Relaxed point defects in In2HfS3 (P21/m)

Each is one defect in a periodic cell, named by the atoms that it adds and removes. Nearby atoms may have rearranged, and its site needn't be the most stable one. Unless it was free, the lattice is the bulk crystal's, which may come from another functional.

Hf in place of one S atom (Hf9In16S23, charge -2), loosely relaxed in r2SCAN+rVV10:
48
Lattice="-7.2159 0 -8.976 8.916 -7.3526 0.1219 -8.916 -7.3526 -0.1219" pbc="T T T"
S -13.295 -8.291 -9.038
S -4.381 -11.925 -8.917
S -10.144 -10.093 -8.933
S -10.025 -6.431 -8.929
S -10.153 -2.774 -8.934
S -1.176 -6.435 -8.805
Hf -11.188 -8.231 -7.527
Hf -11.194 -4.641 -7.526
Hf -2.297 -8.283 -7.385
Hf -2.299 -4.584 -7.386
Hf -4.814 -13.789 -7.344
In -7.512 -10.037 -7.274
In -7.529 -2.842 -7.298
In -7.495 -6.435 -7.157
In 1.167 -6.43 -7.015
S -3.312 -10.066 -5.957
S -3.328 -6.431 -6.005
S -3.314 -2.797 -5.962
S -9.226 -8.287 -5.934
S -0.26 -8.293 -5.893
S -9.23 -4.581 -5.928
S -0.265 -4.576 -5.888
In -5.392 -12.042 -4.982
In -5.7 -8.292 -4.957
In -5.702 -4.567 -4.964
In 3.495 -8.16 -4.838
In -10.822 -6.434 -4.505
In -1.558 -10.042 -3.899
In -1.571 -2.833 -3.898
In -1.585 -6.438 -3.839
S -6.841 -10.142 -3.184
S 2.068 -10.074 -3.069
S -6.882 -6.433 -3.058
S 2.033 -6.433 -2.956
S -3.844 -11.884 -2.889
S -3.845 -8.227 -2.943
S -3.849 -4.637 -2.945
S 5.073 -8.334 -2.763
In -8.794 -8.176 -2.183
In 0.109 -12.059 -2.056
In 0.387 -8.334 -1.683
In 0.387 -4.533 -1.695
Hf -4.925 -9.956 -1.477
Hf 4.003 -6.434 -1.456
Hf 3.982 -10.262 -1.36
Hf -4.946 -6.432 -1.43
S 2.942 -8.269 -0.015
S 2.943 -4.595 -0.017

Hf in place of one S atom (Hf9In16S23, charge -4), loosely relaxed in r2SCAN+rVV10:
48
Lattice="-7.2159 0 -8.976 8.916 -7.3526 0.1219 -8.916 -7.3526 -0.1219" pbc="T T T"
S -13.242 -8.396 -8.924
S -4.252 -8.267 -8.852
S -4.23 -4.544 -8.909
S -1.214 -6.416 -8.771
S -10.064 -2.65 -8.833
S -4.293 -11.855 -8.749
In -6.887 -2.979 -7.894
In -8.043 -6.238 -7.812
Hf -10.989 -8.025 -7.694
In -7.342 -9.717 -7.613
Hf -11.025 -4.584 -7.473
In 1.48 -6.507 -7.409
Hf -2.211 -4.443 -7.334
Hf -2.234 -8.205 -7.24
S -12.113 -6.399 -6.137
S -9.058 -8.233 -5.974
S -3.166 -2.644 -5.986
S -3.282 -10.102 -5.931
S -3.256 -6.328 -5.9
S -9.122 -4.525 -5.854
S -0.103 -4.542 -5.92
S -0.196 -8.229 -5.786
In -6.179 -4.925 -5.586
In -5.729 -12.012 -4.986
In -5.925 -8.211 -5.007
In 3.139 -8.515 -4.876
In -10.239 -6.48 -4.153
In -1.183 -6.366 -4.157
In -1.202 -2.708 -4.165
In -1.386 -10.087 -4.003
S -6.879 -10.064 -3.153
S -7.021 -6.379 -3.135
S -3.884 -11.99 -2.915
S -3.924 -8.147 -2.82
S 1.913 -6.385 -2.785
S 1.932 -10.101 -2.734
S 5.006 -8.309 -2.749
S -3.623 -4.812 -2.282
In 0.28 -8.242 -1.751
In 0.062 -12.092 -1.718
Hf -4.969 -10.097 -1.61
In -0.115 -1.339 -1.617
In -0.297 -4.589 -1.497
Hf 3.98 -6.45 -1.414
Hf 4 -10.122 -1.309
Hf -2.367 -6.818 -1.296
Hf -5.33 -6.457 -1.349
S -2.872 -10.094 -0.067

Hf in place of one S atom (Hf9In16S23, charge +3, atomic moments summing to 0.5 μB), loosely relaxed in r2SCAN+rVV10:
48
Lattice="-7.2159 0 -8.976 8.916 -7.3526 0.1219 -8.916 -7.3526 -0.1219" pbc="T T T"
S -10.12 -10.104 -9.014
S -10.123 -6.351 -9
S -10.125 -2.681 -8.975
S -1.139 -6.38 -8.817
Hf -11.057 -8.219 -7.553
In -7.456 -2.82 -7.631
Hf -11.194 -4.542 -7.497
In -7.241 -13.537 -7.394
Hf -2.258 -8.254 -7.335
In -7.524 -6.342 -7.254
Hf -2.2 -4.513 -7.33
In -7.222 -10.133 -7.039
S -12.237 -6.417 -6.197
S -3.278 -10.035 -5.983
S -9.1 -8.225 -6.044
S -3.33 -6.393 -6.021
S -9.182 -4.503 -6.019
S -3.252 -2.663 -6.005
S -0.069 -8.134 -5.923
S -0.303 -4.544 -5.767
In -5.309 -0.927 -5.578
In -5.857 -4.562 -4.988
In -5.75 -8.317 -4.942
In -6.234 -12.441 -4.467
In -10.336 -6.399 -4.15
In -1.318 -2.652 -3.958
In -1.475 -10.07 -3.927
In -1.782 -6.344 -3.917
Hf 0.959 -7.766 -3.704
S -3.956 -11.941 -3.067
S -6.983 -10.202 -3.106
S -6.979 -6.392 -3.107
S -3.883 -8.22 -2.986
S 4.877 -8.155 -2.953
S -3.887 -4.543 -3.023
S 1.893 -9.925 -2.922
In -8.676 -8.33 -1.724
In 0.634 -5.038 -1.658
In 0.237 -11.948 -1.626
Hf -4.937 -10.087 -1.627
Hf -4.988 -6.377 -1.62
Hf 4.062 -10.02 -1.498
Hf 4.209 -6.371 -1.375
In 0.047 -8.311 -0.765
S -5.932 -8.248 -0.168
S 2.956 -11.841 -0.076
S 3.028 -8.181 -0.012
S 2.987 -4.588 -0.033

Hf in place of one S atom (Hf9In16S23, charge +5, atomic moments summing to 0.5 μB), loosely relaxed in r2SCAN+rVV10:
48
Lattice="-7.2159 0 -8.976 8.916 -7.3526 0.1219 -8.916 -7.3526 -0.1219" pbc="T T T"
S -10.131 -6.516 -8.996
S -10.097 -2.818 -8.995
S -10.115 -10.17 -8.945
S -1.002 -6.501 -8.744
In -7.408 -9.992 -7.523
Hf -11.195 -8.335 -7.467
Hf -11.121 -4.684 -7.5
Hf -2.251 -4.623 -7.372
Hf -2.155 -8.353 -7.293
In 1.823 -6.636 -7.286
In -7.367 -6.495 -7.246
In -7.34 -2.793 -7.182
S -12.26 -6.463 -6.143
S -9.101 -4.67 -6.065
S -3.26 -10.202 -5.99
S -9.191 -8.359 -5.98
S -3.347 -6.504 -6.049
S -3.332 -2.847 -6.006
S -0.039 -4.708 -5.949
S -0.251 -8.321 -5.763
In -5.306 -11.903 -5.356
In -5.826 -8.292 -4.951
In -5.762 -4.549 -4.955
In 2.852 -7.792 -4.409
In -10.22 -6.422 -4.118
In -1.472 -2.72 -4.136
In -1.776 -6.723 -4.032
In -1.282 -10.272 -3.936
Hf 0.768 -4.971 -3.677
S -6.981 -6.475 -3.109
S -3.909 -12.035 -3.025
S -7.04 -10.314 -3.002
S -3.877 -8.328 -3.003
S 1.923 -9.953 -2.933
S 5.06 -8.332 -2.913
S -3.81 -4.656 -2.918
In -8.624 -8.332 -1.703
In 0.863 -7.637 -1.674
Hf -4.865 -10.217 -1.576
Hf -5.022 -6.501 -1.612
In 0.263 -11.899 -1.514
Hf 3.948 -10.153 -1.492
In -1.291 -4.655 -1.403
Hf 4.415 -6.501 -1.333
S -5.955 -8.379 -0.172
S 2.958 -11.979 -0.016
S 3.069 -8.249 -0.044
S 3.07 -4.757 -0.028

Hf in place of one S atom (Hf9In16S23, charge -1, atomic moments summing to 0.6 μB), loosely relaxed in r2SCAN+rVV10:
48
Lattice="-7.2159 0 -8.976 8.916 -7.3526 0.1219 -8.916 -7.3526 -0.1219" pbc="T T T"
S -13.295 -8.291 -9.042
S -4.385 -11.928 -8.91
S -10.155 -10.109 -8.943
S -10.013 -6.434 -8.926
S -10.167 -2.762 -8.942
S -1.191 -6.435 -8.795
Hf -11.16 -8.25 -7.531
Hf -11.159 -4.629 -7.527
Hf -2.303 -8.282 -7.372
Hf -2.304 -4.586 -7.374
Hf -4.807 -13.793 -7.321
In -7.512 -10.032 -7.262
In -7.529 -2.839 -7.283
In -7.477 -6.436 -7.18
In 1.157 -6.429 -7.042
S -3.325 -10.08 -5.959
S -3.333 -6.431 -5.995
S -3.326 -2.786 -5.962
S -9.232 -8.276 -5.928
S -0.263 -8.29 -5.887
S -9.232 -4.594 -5.925
S -0.265 -4.579 -5.886
In -5.428 -12.022 -4.953
In -5.697 -8.263 -4.966
In -5.699 -4.597 -4.974
In 3.454 -8.172 -4.797
In -10.796 -6.433 -4.462
In -1.567 -10.031 -3.91
In -1.525 -6.435 -3.883
In -1.576 -2.842 -3.911
S -6.827 -10.158 -3.222
S 2.077 -10.059 -3.102
S -6.865 -6.431 -3.039
S 2.014 -6.432 -2.951
S -3.836 -11.914 -2.882
S -3.846 -8.232 -2.933
S -3.852 -4.63 -2.936
S 5.084 -8.306 -2.755
In -8.779 -8.2 -2.204
In 0.122 -12.035 -2.069
In 0.365 -8.342 -1.672
In 0.367 -4.522 -1.685
Hf -4.932 -9.993 -1.506
Hf 3.971 -10.226 -1.389
Hf -4.895 -6.43 -1.444
Hf 3.976 -6.434 -1.44
S 2.931 -8.281 -0.009
S 2.931 -4.584 -0.012

Hf in place of one In atom (Hf9In15S24, charge +3), loosely relaxed in r2SCAN+rVV10:
48
Lattice="-7.2159 0 -8.976 8.916 -7.3526 0.1219 -8.916 -7.3526 -0.1219" pbc="T T T"
S -10.098 -10.017 -8.914
S -1.094 -6.431 -8.866
S -10.098 -2.853 -8.916
S -10.025 -6.435 -8.758
In -7.49 -9.95 -7.367
Hf -11.33 -8.367 -7.45
Hf -2.161 -8.251 -7.425
In 1.501 -6.432 -7.384
Hf -2.167 -4.615 -7.422
Hf -11.321 -4.503 -7.445
In -7.477 -2.918 -7.389
In -7.485 -6.43 -7.066
S -12.5 -6.433 -6.273
S -3.217 -6.435 -6.06
S -3.354 -9.993 -6.015
S -0.125 -8.319 -5.989
S -0.133 -4.556 -5.981
S -3.366 -2.875 -6.015
S -9.502 -8.138 -5.749
S -9.49 -4.734 -5.748
In -5.561 -8.29 -5.117
In -5.565 -4.58 -5.11
In -5.877 -11.903 -5.003
In 3.036 -8.318 -4.887
Hf -10.75 -6.435 -4.349
In -1.219 -6.44 -4.076
In -1.322 -9.965 -3.949
In -1.327 -2.908 -3.948
S -3.594 -11.996 -3.107
S -6.825 -10.039 -3.133
S 2.096 -10.184 -3.014
S -3.784 -8.202 -3.023
S 5.325 -8.22 -2.984
S 2.148 -6.436 -3.049
S -3.775 -4.668 -3.018
S -8.892 -6.431 -2.755
Hf -4.802 -10.08 -1.707
Hf 4.113 -10.147 -1.586
In 0.476 -8.212 -1.584
Hf 4.174 -6.432 -1.568
In 0.473 -4.666 -1.583
Hf -4.493 -6.436 -1.434
In 0.191 -11.559 -1.225
In 0.195 -1.31 -1.235
S -5.903 -8.214 -0.313
S 3.019 -12.006 -0.188
S 3.116 -8.271 -0.169
S 3.112 -4.597 -0.166

In in place of one S atom (Hf8In17S23, charge +1), loosely relaxed in r2SCAN+rVV10:
48
Lattice="-7.2159 0 -8.976 8.916 -7.3526 0.1219 -8.916 -7.3526 -0.1219" pbc="T T T"
S -10.178 -10.138 -9.013
S -1.092 -6.458 -8.836
Hf -11.198 -8.308 -7.552
Hf -11.152 -4.617 -7.582
Hf -2.269 -8.321 -7.379
Hf -2.254 -4.588 -7.358
In -7.417 -10.167 -7.302
In -7.472 -6.449 -7.346
In 1.513 -6.489 -7.221
In -7.171 -2.72 -7.031
S -12.229 -6.441 -6.204
S -3.318 -10.144 -6.061
S -9.152 -8.314 -6.111
S -9.143 -4.598 -6.111
S -0.241 -8.322 -5.976
S -3.318 -6.465 -6.05
S -3.325 -2.786 -6.046
S -0.219 -4.626 -5.928
In -5.567 -11.969 -5.268
In -5.839 -8.317 -4.995
In 3.056 -8.063 -4.854
In -5.826 -4.606 -4.923
In -10.258 -6.465 -4.211
In -1.445 -6.534 -4.073
In -1.391 -10.134 -4.036
In -1.361 -2.792 -4.029
S -3.861 -11.998 -3.061
S -6.989 -10.363 -3.118
S -3.907 -8.315 -3.05
S -6.996 -6.48 -3.115
S 1.895 -9.998 -2.988
S 4.991 -8.268 -2.962
S -3.881 -4.62 -3.035
In 1.398 -5.84 -2.651
Hf -4.952 -10.179 -1.688
Hf -4.95 -6.467 -1.681
In 0.288 -11.946 -1.576
Hf 3.932 -10.123 -1.573
In -8.642 -8.197 -1.572
Hf 4.287 -6.457 -1.405
In 0.109 -8.465 -1.171
In -0.122 -4.003 -0.832
S -5.977 -8.323 -0.226
S 2.931 -11.966 -0.095
S 2.99 -8.227 -0.114
S -2.944 -6.465 -0.064
S 2.999 -4.683 -0.085
S -2.992 -2.767 -0.078

In in place of one S atom (Hf8In17S23, charge +3), loosely relaxed in r2SCAN+rVV10:
48
Lattice="-7.2159 0 -8.976 8.916 -7.3526 0.1219 -8.916 -7.3526 -0.1219" pbc="T T T"
S -10.169 -6.43 -8.992
S -10.156 -10.135 -8.946
S -10.158 -2.732 -8.944
S -1.077 -6.435 -8.747
Hf -11.174 -8.262 -7.514
Hf -11.181 -4.605 -7.511
In -7.568 -10.126 -7.355
In 1.667 -6.437 -7.442
In -7.582 -2.744 -7.361
Hf -2.266 -8.316 -7.296
In -7.528 -6.429 -7.309
Hf -2.268 -4.552 -7.3
S -12.26 -6.435 -6.154
S -3.328 -10.118 -5.983
S -9.174 -8.283 -6.034
S -3.411 -6.431 -6.044
S -9.181 -4.585 -6.031
S -3.326 -2.749 -5.988
S -0.214 -8.234 -5.852
S -0.216 -4.634 -5.859
In -5.543 -11.847 -5.169
In 3.374 -8.377 -5.054
In -5.889 -8.299 -4.971
In -5.899 -4.557 -4.965
In -10.344 -6.435 -4.121
In -1.338 -10.083 -3.991
In 0.963 -6.428 -3.951
In -1.338 -2.789 -3.996
In -2.042 -6.435 -3.795
S -6.968 -10.25 -3.079
S -7 -6.433 -3.108
S -3.891 -11.988 -3.012
S -3.936 -8.272 -3
S -3.94 -4.595 -2.998
S 1.937 -9.966 -2.943
S 5.013 -8.233 -2.891
In -8.634 -8.294 -1.794
In 0.28 -11.926 -1.667
Hf -4.94 -10.143 -1.628
Hf -5.017 -6.433 -1.601
Hf 3.971 -10.079 -1.503
Hf 4.355 -6.431 -1.327
In 0.313 -8.364 -1.217
In 0.302 -4.481 -1.24
S -5.985 -8.312 -0.166
S 3.02 -8.173 -0.063
S 3.014 -4.69 -0.068
S 2.926 -11.914 -0.041

In in place of one S atom (Hf8In17S23, charge -1), loosely relaxed in r2SCAN+rVV10:
48
Lattice="-7.2159 0 -8.976 8.916 -7.3526 0.1219 -8.916 -7.3526 -0.1219" pbc="T T T"
S -10.119 -6.433 -8.992
S -10.161 -2.748 -9.012
S -1.213 -6.446 -8.881
Hf -11.171 -8.275 -7.513
In -7.483 -6.439 -7.466
Hf -11.159 -4.599 -7.507
Hf -2.288 -8.334 -7.385
In 1.535 -6.461 -7.351
Hf -2.269 -4.546 -7.396
In -7.102 -10.123 -7.298
In -7.04 -2.699 -7.266
S -12.24 -6.436 -6.178
S -9.117 -8.276 -6.09
S -3.33 -6.43 -6.05
S -9.111 -4.601 -6.079
S -3.326 -10.132 -6.029
S -0.263 -8.311 -5.976
S -0.234 -4.57 -5.997
S -3.31 -2.752 -6.041
In -6.022 -12.058 -4.944
In -5.869 -8.257 -4.93
In -5.847 -4.571 -4.92
In 2.771 -8.146 -4.73
In -1.35 -6.439 -4.311
In -10.251 -6.448 -4.237
In -1.289 -10.13 -4.064
In -1.272 -2.774 -4.06
S -6.928 -10.036 -3.129
S -6.947 -6.427 -3.087
S -3.965 -11.993 -3.049
S 1.958 -10.193 -2.955
S -3.813 -8.251 -3.029
S -3.81 -4.607 -3.022
S 4.93 -8.235 -2.928
In 1.1 -6.372 -2.729
Hf -4.913 -10.086 -1.715
In -8.664 -8.302 -1.66
Hf -4.89 -6.427 -1.665
Hf 4.005 -10.13 -1.571
In 0.232 -11.967 -1.496
Hf 4.089 -6.427 -1.423
In 0.15 -8.556 -1.055
In 0.125 -4.336 -0.931
S -5.934 -8.27 -0.203
S 2.982 -11.96 -0.066
S 2.941 -8.276 -0.074
S 2.949 -4.581 -0.077
S -2.943 -10.118 -0.04

In in place of one S atom (Hf8In17S23, charge -3), loosely relaxed in r2SCAN+rVV10:
48
Lattice="-7.2159 0 -8.976 8.916 -7.3526 0.1219 -8.916 -7.3526 -0.1219" pbc="T T T"
S -10.148 -10.125 -8.99
S -10.18 -6.438 -8.964
S -10.152 -2.745 -8.986
S -1.234 -6.437 -8.869
Hf -11.21 -8.303 -7.505
In -7.524 -6.44 -7.522
Hf -11.209 -4.574 -7.503
Hf -2.259 -8.277 -7.371
In 1.509 -6.435 -7.373
Hf -2.259 -4.594 -7.378
In -7.313 -10.014 -7.323
In -7.322 -2.845 -7.326
In -4.137 -13.793 -6.138
S -9.16 -8.278 -6.071
S -9.151 -4.593 -6.078
S -3.315 -10.066 -5.993
S -3.322 -6.432 -6.003
S -0.204 -4.605 -5.956
S -3.317 -2.806 -5.995
S -0.206 -8.265 -5.946
In -5.841 -11.738 -4.975
In -5.793 -8.304 -4.981
In -5.794 -4.544 -4.98
In 3.052 -8.47 -4.831
In -10.572 -6.429 -4.358
In -1.347 -6.434 -4.056
In -1.398 -10.182 -4.031
In -1.39 -2.701 -4.043
S -6.949 -6.431 -3.128
S -7.023 -10.067 -3.008
S -3.906 -8.255 -2.971
S 1.926 -6.432 -3.006
S -3.911 -4.609 -2.969
S -3.961 -11.955 -2.946
S 1.877 -10.154 -2.864
S 4.956 -8.269 -2.827
In -8.728 -8.123 -1.821
In 0.192 -12.094 -1.666
In 0.201 -8.315 -1.609
Hf -4.984 -6.43 -1.574
In 0.207 -4.538 -1.625
Hf -4.927 -10.063 -1.546
Hf 3.916 -6.436 -1.475
Hf 3.984 -10.151 -1.424
S -6.054 -8.293 -0.151
S 2.864 -11.927 -0.021
S 2.923 -8.291 0.018
S 2.925 -4.575 0.012

In in place of one Hf atom (Hf7In17S24, charge -1), loosely relaxed in r2SCAN+rVV10:
48
Lattice="-7.2159 0 -8.976 8.916 -7.3526 0.1219 -8.916 -7.3526 -0.1219" pbc="T T T"
S -10.153 -10.097 -8.944
S -10.161 -6.432 -8.926
S -10.152 -2.77 -8.944
S -1.245 -6.431 -8.849
Hf -11.207 -8.278 -7.477
Hf -11.207 -4.588 -7.475
Hf -2.297 -8.259 -7.391
Hf -2.3 -4.603 -7.39
In -7.504 -10.123 -7.329
In -7.546 -6.435 -7.332
In 1.375 -6.431 -7.253
In -7.5 -2.746 -7.334
S -12.283 -6.433 -6.13
S -3.341 -10.091 -6.015
S -9.194 -8.273 -5.998
S -3.337 -6.433 -6.004
S -9.191 -4.593 -5.998
S -3.346 -2.77 -6.014
S -0.267 -8.269 -5.92
S -0.27 -4.597 -5.914
In -5.794 -11.898 -4.98
In -5.77 -8.26 -4.982
In -5.773 -4.606 -4.976
In 3.123 -8.32 -4.862
In -10.443 -6.435 -4.073
In -1.452 -10.113 -3.975
In -1.392 -6.438 -4.004
In -1.454 -2.759 -3.973
S -6.956 -10.097 -3.073
S -6.96 -6.434 -3.074
S -3.843 -11.86 -3.043
S 1.959 -10.121 -2.952
S -3.867 -8.255 -2.963
S 1.904 -6.432 -3.042
S -3.865 -4.614 -2.964
S 5.074 -8.357 -2.923
In -8.625 -8.275 -1.759
In 0.292 -11.944 -1.64
Hf -4.915 -10.125 -1.62
In 0.354 -8.249 -1.592
Hf -4.934 -6.433 -1.609
In 3.97 -6.434 -1.556
In 0.354 -4.616 -1.593
Hf 4.001 -10.093 -1.501
S -5.969 -8.263 -0.155
S 2.949 -11.954 -0.032
S 2.924 -8.329 -0.019
S 2.923 -4.541 -0.019
